Ba6GaSb2 (P-62m)

The starting structure is a guess, made by putting other elements into another crystal's structure, and relaxing or resizing it with learned potentials.

Method
r2SCAN: meta-GGA DFT (VASP), gave the structure
HSE06: hybrid DFT (VASP), at the r2SCAN geometry
PBEsol: plane-wave DFT (GPAW), relaxed for itself
PET-MAD-S 1.6: machine-learned potential, relaxed for itself

Computing times, on virtual CPUs of a shared Intel Xeon server
Method | k-points | One run
r2SCAN (VASP) | 4×4×6 | not given
r2SCAN (GPAW) | 4×4×6 | 4 min on 8 CPUs
PBEsol (GPAW) | 4×4×6 | 3.4 min on 2 CPUs
MS-PBEl (VASP) | 4×4×6 | not given
SCAN (VASP) | 4×4×6 | not given
HSE06 (VASP) | 4×4×6 | not given
PET-MAD-S 1.6 | n/a | under 1 s on 1 CPU
One run is the wall time to compute the 9-atom cell from scratch, at fixed geometry with those k-points, plus any analysis of its bands, orbitals and charges, which differs between methods. HSE06 (VASP) takes its exact exchange from every second k-point along each axis.

HSE06 tends to make a metal's bands too wide and its moments too large, so a GGA is often nearer to measurement. The density of states is a broadened average over interpolated bands, and can be 20% or more from the value at the Fermi level itself.

Structure
Hexagonal, P-62m (No. 189), with a = 9.129 Å, c = 5.267 Å
Ga 1a (0, 0, 0)
Sb 2d (1/3, 2/3, 1/2)
Ba 3f (0, 0.4235, 0), 3g (0, 0.7497, 1/2)

Properties
Formation energy (eV/atom): r2SCAN gives −0.824, PBEsol gives −0.679, PET-MAD-S 1.6 gives −0.893
Volume per atom (Å³): r2SCAN gives 42.24, PBEsol gives 40.13, PET-MAD-S 1.6 gives 42.15
Bulk modulus (GPa): PET-MAD-S 1.6 gives 24
Density of states within 0.4 eV of E_F (states/eV per atom): r2SCAN gives 0.95, HSE06 gives 0.79, PBEsol gives 0.98

It has no band gap in r2SCAN, and the states at the Fermi level are mainly Ba d. It has none in HSE06 either.

Stability
At 0 K, PET-MAD-S 1.6 finds no imaginary vibration in a supercell of 18 atoms.